Relaxed crystal structures

MoOCl4 (I4), relaxed in r2SCAN+rVV10:
{"group": "I4", "cell": {"a": 8.291, "c": 4.009}, "sites": [["Mo", "2a", 0, 0, 0], ["O", "2a", 0, 0, 0.4211], ["Cl", "8c", 0.0726, 0.737, 0.9062]]}

MoOBr4 (I4), relaxed in r2SCAN+rVV10:
{"group": "I4", "cell": {"a": 8.883, "c": 3.933}, "sites": [["Mo", "2a", 0, 0, 0], ["O", "2a", 0, 0, 0.4337], ["Br", "8c", 0.0742, 0.7358, 0.9138]]}

NbI4F (I4/m), relaxed in r2SCAN+rVV10:
{"group": "I4/m", "cell": {"a": 9.944, "c": 4.07}, "sites": [["Nb", "2a", 0, 0, 0], ["I", "8h", 0.0723, 0.2628, 0], ["F", "2b", 0, 0, 0.5]]}

NbI4Cl (I4), relaxed in r2SCAN+rVV10:
{"group": "I4", "cell": {"a": 8.797, "c": 5.952}, "sites": [["Nb", "2a", 0, 0, 0], ["Cl", "2a", 0, 0, 0.3771], ["I", "8c", 0.0861, 0.7145, 0.8938]]}

NbI4Br (I4), relaxed in r2SCAN+rVV10:
{"group": "I4", "cell": {"a": 8.756, "c": 6.174}, "sites": [["Nb", "2a", 0, 0, 0], ["Br", "2a", 0, 0, 0.3862], ["I", "8c", 0.086, 0.7129, 0.8976]]}

NbI5 (I4), relaxed in r2SCAN+rVV10:
{"group": "I4", "cell": {"a": 8.768, "c": 6.479}, "sites": [["Nb", "2a", 0, 0, 0], ["I", "2a", 0, 0, 0.3983], ["I", "8c", 0.0811, 0.7112, 0.9036]]}
